Relaxed structures from a DFT study of a single Ir adatom on Ir(111) with Ga in a quarter of its top layer

They can include metastable forms and reference structures, such as a clean host or a free molecule. Learned potentials proposed many of the starting structures, and made any amorphous part.

A clean slab (Ga4Ir60), relaxed in r2SCAN+rVV10 with the first 32 atoms held:
64
Lattice="10.8442 0 0 5.4221 9.3913 0 0 0 22.1" pbc="T T F"
Ir 1.355 0.783 2
Ir 4.067 0.783 2
Ir 6.778 0.783 2
Ir 9.489 0.783 2
Ir 2.711 3.13 2
Ir 5.422 3.13 2
Ir 8.133 3.13 2
Ir 10.844 3.13 2
Ir 4.067 5.478 2
Ir 6.778 5.478 2
Ir 9.489 5.478 2
Ir 12.2 5.478 2
Ir 5.422 7.826 2
Ir 8.133 7.826 2
Ir 10.844 7.826 2
Ir 13.555 7.826 2
Ir 2.711 1.565 4.214
Ir 5.422 1.565 4.214
Ir 8.133 1.565 4.214
Ir 10.844 1.565 4.214
Ir 4.067 3.913 4.214
Ir 6.778 3.913 4.214
Ir 9.489 3.913 4.214
Ir 12.2 3.913 4.214
Ir 5.422 6.261 4.214
Ir 8.133 6.261 4.214
Ir 10.844 6.261 4.214
Ir 13.555 6.261 4.214
Ir 6.778 8.609 4.214
Ir 9.489 8.609 4.214
Ir 12.2 8.609 4.214
Ir 14.911 8.609 4.214
Ir 0.001 0.001 6.399
Ir 2.71 0.001 6.399
Ir 5.423 0.001 6.399
Ir 8.132 0.001 6.399
Ir 1.355 2.346 6.399
Ir 4.067 2.348 6.412
Ir 6.778 2.346 6.399
Ir 9.489 2.348 6.412
Ir 2.712 4.696 6.399
Ir 5.421 4.696 6.399
Ir 8.135 4.696 6.399
Ir 10.843 4.696 6.399
Ir 4.067 7.042 6.399
Ir 6.778 7.043 6.412
Ir 9.489 7.042 6.399
Ir 12.2 7.043 6.412
Ir 4.067 0.789 8.557
Ir 9.489 0.789 8.557
Ir 2.717 3.127 8.557
Ir 5.416 3.127 8.557
Ir 8.139 3.127 8.557
Ir 10.838 3.127 8.557
Ir 6.778 5.485 8.557
Ir 12.2 5.485 8.557
Ir 5.428 7.823 8.557
Ir 8.127 7.823 8.557
Ir 10.85 7.823 8.557
Ir 13.549 7.823 8.557
Ga 1.355 0.783 8.778
Ga 6.778 0.783 8.778
Ga 4.067 5.478 8.778
Ga 9.489 5.478 8.778

A clean slab (Ga4Ir60), relaxed in PBEsol with the first 32 atoms held:
64
Lattice="10.834 0 0 5.417 9.3825 0 0 0 22.0792" pbc="T T F"
Ir 1.354 0.782 1.998
Ir 4.063 0.782 1.998
Ir 6.771 0.782 1.998
Ir 9.48 0.782 1.998
Ir 2.708 3.127 1.998
Ir 5.417 3.127 1.998
Ir 8.126 3.127 1.998
Ir 10.834 3.127 1.998
Ir 4.063 5.473 1.998
Ir 6.771 5.473 1.998
Ir 9.48 5.473 1.998
Ir 12.188 5.473 1.998
Ir 5.417 7.819 1.998
Ir 8.126 7.819 1.998
Ir 10.834 7.819 1.998
Ir 13.543 7.819 1.998
Ir 2.708 1.564 4.21
Ir 5.417 1.564 4.21
Ir 8.126 1.564 4.21
Ir 10.834 1.564 4.21
Ir 4.063 3.909 4.21
Ir 6.771 3.909 4.21
Ir 9.48 3.909 4.21
Ir 12.188 3.909 4.21
Ir 5.417 6.255 4.21
Ir 8.126 6.255 4.21
Ir 10.834 6.255 4.21
Ir 13.543 6.255 4.21
Ir 6.771 8.601 4.21
Ir 9.48 8.601 4.21
Ir 12.188 8.601 4.21
Ir 14.897 8.601 4.21
Ir 0.002 0.001 6.391
Ir 2.707 0.001 6.391
Ir 5.418 0.001 6.391
Ir 8.124 0.001 6.391
Ir 1.354 2.344 6.391
Ir 4.063 2.346 6.406
Ir 6.771 2.344 6.391
Ir 9.48 2.346 6.406
Ir 2.71 4.692 6.391
Ir 5.415 4.692 6.391
Ir 8.127 4.692 6.391
Ir 10.832 4.692 6.391
Ir 4.063 7.035 6.391
Ir 6.771 7.037 6.406
Ir 9.48 7.035 6.391
Ir 12.188 7.037 6.406
Ir 4.063 0.789 8.547
Ir 9.48 0.789 8.547
Ir 2.714 3.124 8.547
Ir 5.411 3.124 8.547
Ir 8.131 3.124 8.547
Ir 10.828 3.124 8.547
Ir 6.771 5.48 8.547
Ir 12.188 5.48 8.547
Ir 5.423 7.815 8.547
Ir 8.12 7.815 8.547
Ir 10.84 7.815 8.547
Ir 13.537 7.815 8.547
Ga 1.354 0.782 8.784
Ga 6.771 0.782 8.784
Ga 4.063 5.473 8.784
Ga 9.48 5.473 8.784

A clean slab (Ga4Ir60), relaxed in RPBE with the first 32 atoms held:
64
Lattice="10.9924 0 0 5.4962 9.5197 0 0 0 22.4021" pbc="T T F"
Ir 1.374 0.793 2.027
Ir 4.122 0.793 2.027
Ir 6.87 0.793 2.027
Ir 9.618 0.793 2.027
Ir 2.748 3.173 2.027
Ir 5.496 3.173 2.027
Ir 8.244 3.173 2.027
Ir 10.992 3.173 2.027
Ir 4.122 5.553 2.027
Ir 6.87 5.553 2.027
Ir 9.618 5.553 2.027
Ir 12.366 5.553 2.027
Ir 5.496 7.933 2.027
Ir 8.244 7.933 2.027
Ir 10.992 7.933 2.027
Ir 13.741 7.933 2.027
Ir 2.748 1.587 4.271
Ir 5.496 1.587 4.271
Ir 8.244 1.587 4.271
Ir 10.992 1.587 4.271
Ir 4.122 3.967 4.271
Ir 6.87 3.967 4.271
Ir 9.618 3.967 4.271
Ir 12.367 3.967 4.271
Ir 5.496 6.346 4.271
Ir 8.244 6.346 4.271
Ir 10.992 6.346 4.271
Ir 13.741 6.346 4.271
Ir 6.87 8.726 4.271
Ir 9.618 8.726 4.271
Ir 12.366 8.726 4.271
Ir 15.115 8.726 4.271
Ir 0.001 0.001 6.481
Ir 2.747 0.001 6.481
Ir 5.498 0.001 6.481
Ir 8.243 0.001 6.481
Ir 1.374 2.378 6.481
Ir 4.122 2.38 6.497
Ir 6.87 2.378 6.481
Ir 9.618 2.38 6.497
Ir 2.749 4.761 6.481
Ir 5.495 4.761 6.481
Ir 8.246 4.761 6.481
Ir 10.991 4.761 6.481
Ir 4.122 7.138 6.481
Ir 6.87 7.14 6.497
Ir 9.618 7.138 6.481
Ir 12.367 7.14 6.497
Ir 4.122 0.8 8.67
Ir 9.618 0.8 8.67
Ir 2.754 3.17 8.67
Ir 5.491 3.17 8.67
Ir 8.25 3.17 8.67
Ir 10.987 3.17 8.67
Ir 6.87 5.56 8.67
Ir 12.367 5.56 8.67
Ir 5.502 7.93 8.67
Ir 8.239 7.93 8.67
Ir 10.998 7.93 8.67
Ir 13.735 7.93 8.67
Ga 1.374 0.793 8.937
Ga 6.87 0.793 8.937
Ga 4.122 5.553 8.937
Ga 9.618 5.553 8.937
